Relaxed structures: F-43m AlAs(110) on P-1 Ca2V2O7(001)

4 cells of AlAs(110) on 2 of Ca2V2O7(001), with [1-12] along [010]; the film is strained by +3.0% and −2.4% in the plane and −0.5% along its normal. The learned potential PET-MAD placed the film on the substrate, for up to three pairs of terminations. DFT then relaxed up to 6 Å on each side of the interface, with the rest of the substrate held and the rest of the film rigid, and the same atoms of each slab alone.

The interface (36 Al, 36 As, 24 Ca, 84 O and 24 V atoms), relaxed in r2SCAN+rVV10:
204
Lattice="0.8379 6.8643 0 -13.2973 0 0 0 0 50.4" pbc="T T F"
O -9.728 1.613 7.391
O -3.079 1.613 7.391
O -12.778 1.818 7.918
O -6.13 1.818 7.918
O -8.29 3.964 8.001
O -1.642 3.964 8.001
O -6.508 6.246 8.168
O 0.141 6.246 8.168
Ca -8.765 6.264 8.229
Ca -2.116 6.264 8.229
V -9.213 2.631 8.586
V -2.564 2.631 8.586
Ca -12.631 4.024 8.57
Ca -5.982 4.024 8.57
V -6.574 0.667 8.973
V 0.074 0.667 8.973
O -10.805 6.526 9.203
O -4.156 6.526 9.203
O -10.575 3.261 9.427
O -3.926 3.261 9.427
O -8.23 1.524 9.601
O -1.582 1.524 9.601
O -8.745 5.775 10.493
O -2.096 5.775 10.493
O -12.808 0.94 10.834
O -6.159 0.94 10.834
O -6.502 4.028 10.774
O 0.147 4.028 10.774
V -10.485 6.795 11.03
V -3.836 6.795 11.03
V -7.788 4.818 11.56
V -1.139 4.818 11.56
O -10.358 1.102 11.74
O -3.709 1.102 11.74
Ca -11.117 3.286 11.722
Ca -4.468 3.286 11.722
Ca -8.092 1.323 12.098
Ca -1.443 1.323 12.098
O -10.956 5.623 12.1
O -4.308 5.623 12.1
O -8.752 3.616 12.336
O -2.103 3.616 12.336
O -7.152 5.851 12.727
O -0.503 5.851 12.727
O -12.94 1.449 13.697
O -6.291 1.449 13.697
O -11.358 3.68 14.096
O -4.709 3.68 14.096
O -9.168 1.684 14.283
O -2.519 1.684 14.283
Ca -11.994 5.969 14.281
Ca -5.345 5.969 14.281
Ca -8.96 4.003 14.696
Ca -2.311 4.003 14.696
O -9.738 6.172 14.695
O -3.09 6.172 14.695
V -12.315 2.476 14.892
V -5.667 2.476 14.892
V -9.658 0.539 15.381
V -3.009 0.539 15.381
O -7.284 6.369 15.532
O -0.635 6.369 15.532
O -6.95 3.243 15.709
O -0.302 3.243 15.709
O -11.319 1.535 15.966
O -4.67 1.535 15.966
O -11.851 5.657 16.739
O -5.202 5.657 16.739
O -9.571 3.948 16.995
O -2.922 3.948 16.995
O -9.238 0.823 17.172
O -2.589 0.823 17.172
V -6.864 6.652 17.323
V -0.215 6.652 17.323
V -10.855 4.715 17.812
V -4.206 4.715 17.812
O -6.783 1.019 18.009
O -0.134 1.019 18.009
Ca -7.561 3.188 18.008
Ca -0.913 3.188 18.008
Ca -11.176 1.222 18.423
Ca -4.528 1.222 18.423
O -7.354 5.507 18.421
O -0.705 5.507 18.421
O -11.812 3.511 18.608
O -5.163 3.511 18.608
O -10.23 5.742 19.007
O -3.582 5.742 19.007
O -9.37 1.34 19.977
O -2.721 1.34 19.977
O -7.867 3.6 20.41
O -1.158 3.583 20.399
Ca -8.391 5.898 20.495
O -12.234 1.495 20.582
O -5.599 1.585 20.556
Ca -1.672 5.905 20.604
Ca -5.377 3.918 20.942
O -6.166 6.056 20.902
Ca -12.149 3.766 21.038
V -8.824 2.377 21.177
V -2.107 2.357 21.191
O 0.68 5.974 21.288
V -6.085 0.407 21.605
V -12.528 0.421 21.805
O -3.726 6.216 21.775
O -10.173 3.032 21.98
O -3.403 3.102 22.004
O -10.016 6.507 21.977
O -7.822 1.329 22.139
O -1.088 1.411 22.221
O -1.608 5.52 23.094
O -6.137 4.016 23.172
O -5.73 0.738 23.404
O 0.297 3.642 23.451
O -12.184 0.867 23.559
V -3.378 6.532 23.565
O -8.107 5.758 23.809
V -9.826 6.409 23.811
O -3.222 0.915 24.112
O -8.554 3.157 24.138
Ca -4.265 3.029 24.244
O -10.744 5.157 24.192
V -0.802 4.597 24.268
Ca -7.799 0.994 24.373
Ca -10.91 2.847 24.426
V -7.265 4.16 24.416
Ca -1.016 1.135 24.585
O -3.837 5.409 24.659
O -2.021 3.567 25.053
O -10.109 0.731 25.206
O 0.012 5.693 25.406
O -6.364 2.965 25.54
As -6.389 6.457 26.745
Al -8.861 6.847 26.838
As 0.181 2.745 26.875
Al -2.18 3.311 26.911
As -9.918 4.665 26.87
Al -12.359 5.069 26.904
As -3.671 1.414 26.961
Al -6.065 1.903 26.964
As -3.17 4.776 28.699
Al -5.626 5.235 28.75
As 0.288 6.443 28.842
Al -2.954 0.103 28.865
As -10.226 1.29 28.864
As -6.818 3.111 28.922
Al -9.251 3.529 28.888
Al -12.619 1.685 28.958
Al -9.543 0.04 30.845
Al -6.051 1.787 30.844
Al -2.534 3.528 30.781
Al -12.301 5.191 30.841
As -6.278 6.46 30.808
As -3.634 1.349 30.862
As -0.114 3.026 30.852
As -9.881 4.771 30.889
Al -2.934 0.058 32.831
As -10.271 1.322 32.831
Al -12.697 1.774 32.831
As -6.738 3.038 32.831
Al -9.163 3.491 32.831
As -3.204 4.754 32.831
Al -5.63 5.207 32.831
As 0.33 6.47 32.831
Al -9.582 0.058 34.825
As -3.623 1.322 34.825
Al -6.048 1.774 34.825
As -0.089 3.038 34.825
Al -2.515 3.491 34.825
As -9.852 4.754 34.825
Al -12.278 5.207 34.825
As -6.319 6.47 34.825
Al -2.934 0.058 36.82
As -10.271 1.322 36.819
Al -12.697 1.774 36.82
As -6.738 3.038 36.819
Al -9.163 3.491 36.82
As -3.204 4.754 36.819
Al -5.63 5.207 36.82
As 0.33 6.47 36.819
Al -9.572 0.046 38.793
As -3.608 1.299 38.829
Al -6.039 1.762 38.793
As -0.075 3.016 38.829
Al -2.505 3.478 38.793
As -9.838 4.732 38.829
Al -12.268 5.194 38.793
As -6.304 6.448 38.829
As -10.281 1.331 40.786
As -6.747 3.047 40.786
As -3.213 4.763 40.786
As 0.321 6.479 40.786
Al -2.944 0.071 40.895
Al -12.708 1.787 40.895
Al -9.174 3.503 40.895
Al -5.64 5.219 40.895
Al -5.856 1.386 42.309
Al -2.322 3.102 42.309
Al -12.086 4.818 42.309
Al -8.552 6.534 42.309
As -3.563 1.177 42.997
As -0.029 2.893 42.997
As -9.792 4.609 42.997
As -6.258 6.325 42.997

The strained slab of F-43m AlAs(110) alone (36 Al and 36 As atoms), relaxed in r2SCAN+rVV10:
72
Lattice="0.8379 6.8643 0 -13.2973 0 0 0 0 30.24" pbc="T T F"
As -3.58 1.248 6.941
As -0.047 2.964 6.941
As -9.81 4.681 6.942
As -6.276 6.398 6.942
Al -5.877 1.464 7.629
Al -2.343 3.179 7.629
Al -12.107 4.895 7.629
Al -8.573 6.612 7.629
Al -2.964 0.141 9.05
Al -12.727 1.858 9.05
Al -9.193 3.574 9.05
Al -5.659 5.29 9.05
As -10.302 1.404 9.154
As -6.768 3.12 9.154
As -3.234 4.835 9.153
As 0.299 6.552 9.154
Al -9.593 0.12 11.149
As -3.631 1.37 11.109
Al -6.06 1.836 11.149
As -0.098 3.086 11.109
Al -2.526 3.552 11.149
As -9.861 4.803 11.109
Al -12.29 5.268 11.149
As -6.327 6.519 11.109
Al -2.953 0.127 13.123
As -10.291 1.39 13.123
Al -12.716 1.843 13.123
As -6.757 3.106 13.123
Al -9.183 3.559 13.123
As -3.223 4.822 13.123
Al -5.649 5.276 13.123
As 0.311 6.539 13.123
Al -9.602 0.127 15.117
As -3.642 1.39 15.117
Al -6.068 1.843 15.117
As -0.108 3.106 15.117
Al -2.534 3.559 15.117
As -9.872 4.822 15.117
Al -12.297 5.276 15.117
As -6.338 6.539 15.117
Al -2.953 0.127 17.112
As -10.291 1.39 17.111
Al -12.716 1.843 17.112
As -6.757 3.106 17.111
Al -9.183 3.559 17.112
As -3.223 4.822 17.111
Al -5.649 5.276 17.112
As 0.311 6.539 17.111
Al -9.592 0.115 19.086
As -3.628 1.368 19.121
Al -6.058 1.831 19.086
As -0.094 3.084 19.121
Al -2.524 3.547 19.086
As -9.857 4.8 19.121
Al -12.288 5.263 19.086
As -6.323 6.516 19.121
As -10.3 1.4 21.078
As -6.766 3.116 21.078
As -3.232 4.832 21.078
As 0.301 6.548 21.078
Al -2.964 0.14 21.188
Al -12.727 1.856 21.188
Al -9.193 3.572 21.188
Al -5.66 5.288 21.188
Al -5.876 1.455 22.601
Al -2.342 3.171 22.601
Al -12.105 4.887 22.601
Al -8.572 6.603 22.601
As -3.582 1.246 23.289
As -0.048 2.962 23.289
As -9.812 4.678 23.289
As -6.278 6.394 23.289

The interface (36 Al, 36 As, 24 Ca, 84 O and 24 V atoms), relaxed in r2SCAN+rVV10:
204
Lattice="0.8379 6.8643 0 -13.2973 0 0 0 0 50.4" pbc="T T F"
O -11.96 0.09 6.902
O -5.311 0.09 6.902
O -8.718 5.498 7.584
O -2.069 5.498 7.584
V -10.088 6.657 8.088
V -3.44 6.657 8.088
O -6.635 3.547 8.343
O 0.013 3.547 8.343
O -10.235 1.297 8.651
O -3.586 1.297 8.651
V -7.761 4.713 8.82
V -1.112 4.713 8.82
Ca -11.115 3.4 9.081
Ca -4.466 3.4 9.081
O -10.918 5.762 9.287
O -4.27 5.762 9.287
Ca -8.079 1.491 9.395
Ca -1.43 1.491 9.395
O -8.847 3.724 9.722
O -2.198 3.724 9.722
O -7.106 5.923 9.811
O -0.458 5.923 9.811
O -12.881 1.528 10.87
O -6.232 1.528 10.87
O -11.351 3.742 11.394
O -4.702 3.742 11.394
Ca -11.961 6.041 11.386
Ca -5.312 6.041 11.386
O -9.16 1.696 11.492
O -2.511 1.696 11.492
O -9.728 6.208 11.926
O -3.08 6.208 11.926
Ca -8.978 4.03 12.001
Ca -2.329 4.03 12.001
V -12.299 2.507 12.131
V -5.65 2.507 12.131
V -9.634 0.553 12.593
V -2.985 0.553 12.593
O -7.266 6.394 12.738
O -0.617 6.394 12.738
O -6.95 3.243 12.933
O -0.302 3.243 12.933
O -11.319 1.535 13.189
O -4.67 1.535 13.189
O -11.851 5.657 13.962
O -5.202 5.657 13.962
O -9.571 3.948 14.219
O -2.922 3.948 14.219
O -9.238 0.823 14.396
O -2.589 0.823 14.396
V -6.864 6.652 14.547
V -0.215 6.652 14.547
V -10.855 4.715 15.036
V -4.206 4.715 15.036
O -6.783 1.019 15.232
O -0.134 1.019 15.232
Ca -7.561 3.188 15.231
Ca -0.913 3.188 15.231
Ca -11.176 1.222 15.646
Ca -4.528 1.222 15.646
O -7.354 5.507 15.645
O -0.705 5.507 15.645
O -11.812 3.511 15.832
O -5.163 3.511 15.832
O -10.23 5.742 16.231
O -3.582 5.742 16.231
O -9.37 1.34 17.201
O -2.721 1.34 17.201
O -7.788 3.571 17.6
O -1.139 3.571 17.6
O -12.246 1.575 17.787
O -5.598 1.575 17.787
Ca -8.424 5.86 17.785
Ca -1.775 5.86 17.785
Ca -12.038 3.894 18.201
Ca -5.39 3.894 18.201
O -6.168 6.063 18.2
O 0.481 6.063 18.2
V -8.745 2.367 18.396
V -2.096 2.367 18.396
V -12.736 0.43 18.885
V -6.087 0.43 18.885
O -10.362 6.26 19.036
O -3.713 6.26 19.036
O -10.029 3.134 19.213
O -3.38 3.134 19.213
O -7.749 1.426 19.47
O -1.1 1.426 19.47
O -8.281 5.548 20.243
O -1.632 5.548 20.243
O -12.671 3.845 20.468
O -6.03 3.833 20.495
O -12.31 0.704 20.67
O -5.675 0.718 20.679
V -9.935 6.534 20.824
V -3.319 6.514 20.84
V -7.318 4.578 21.308
V -0.649 4.578 21.317
O -9.875 0.9 21.512
Ca -10.719 3.046 21.482
Ca -4.015 3.034 21.479
O -3.257 0.86 21.573
Ca -0.98 1.034 21.87
Ca -7.625 1.072 21.946
O -10.402 5.394 21.936
O -3.855 5.37 21.9
O -8.308 3.355 22.048
O -1.603 3.343 22.051
O 0.019 5.546 22.541
O -6.72 5.618 22.497
O -12.406 1.252 23.366
O -5.971 1.228 23.63
O -4.148 3.317 23.793
O -10.956 3.516 23.865
O -1.734 1.174 24.008
Ca -11.4 5.851 24.022
O -8.655 1.294 24.149
Ca -4.986 5.567 24.088
Ca -8.636 3.579 24.317
Ca -1.93 3.499 24.409
O -2.558 5.703 24.406
V -11.84 2.229 24.621
V -5.395 2.43 24.653
O -6.484 3.72 24.745
O -9.177 5.722 24.764
V -2.741 0.278 25.015
V -9.079 0.16 25.308
O -10.805 1.299 25.541
O -4.019 1.371 25.516
O 0.15 2.895 25.591
O -6.613 6.36 25.763
O -2.136 0.252 26.595
As -12.163 5.599 27.119
As -5.86 2.023 27.349
Al -0.092 3.484 27.301
As -2.497 3.766 27.301
Al -3.369 1.484 27.373
Al -6.196 6.792 27.465
As -9.376 0.323 27.798
Al -9.985 5.28 27.944
Al 0.395 6.729 29.233
As -12.703 2.088 29.255
Al -6.587 3.277 29.3
Al -3.047 4.927 29.334
As -5.459 5.412 29.335
As -2.852 0.252 29.443
Al -10.335 1.716 29.506
As -9.015 3.723 29.459
As -5.963 2.021 31.327
Al -0.022 3.295 31.325
As -12.205 5.483 31.289
Al -6.214 6.705 31.308
As -9.492 0.325 31.357
Al -3.538 1.557 31.362
As -2.433 3.719 31.374
Al -9.797 5.045 31.406
As -2.85 0.309 33.335
Al -10.188 1.572 33.336
As -12.613 2.025 33.335
Al -6.654 3.288 33.336
As -9.08 3.741 33.335
Al -3.12 5.004 33.336
As -5.546 5.457 33.335
Al 0.414 6.72 33.336
As -9.499 0.309 35.33
Al -3.539 1.572 35.33
As -5.965 2.025 35.33
Al -0.005 3.288 35.33
As -2.431 3.741 35.33
Al -9.769 5.004 35.33
As -12.194 5.457 35.33
Al -6.235 6.72 35.33
As -2.85 0.309 37.324
Al -10.188 1.572 37.324
As -12.613 2.025 37.324
Al -6.654 3.288 37.324
As -9.08 3.741 37.324
Al -3.12 5.004 37.324
As -5.546 5.457 37.324
Al 0.414 6.72 37.324
As -9.513 0.331 39.334
Al -3.549 1.584 39.298
As -5.979 2.047 39.334
Al -0.015 3.3 39.298
As -2.445 3.763 39.334
Al -9.779 5.016 39.298
As -12.209 5.479 39.334
Al -6.245 6.732 39.298
As -2.841 0.299 41.291
As -12.604 2.015 41.291
As -9.07 3.731 41.291
As -5.536 5.447 41.291
Al -10.177 1.56 41.4
Al -6.643 3.276 41.4
Al -3.109 4.992 41.4
Al 0.424 6.708 41.4
Al -7.265 0.244 42.814
Al -3.731 1.96 42.814
Al -0.197 3.677 42.814
Al -9.961 5.393 42.814
As -9.559 0.453 43.502
As -6.025 2.169 43.502
As -2.491 3.885 43.502
As -12.255 5.601 43.502
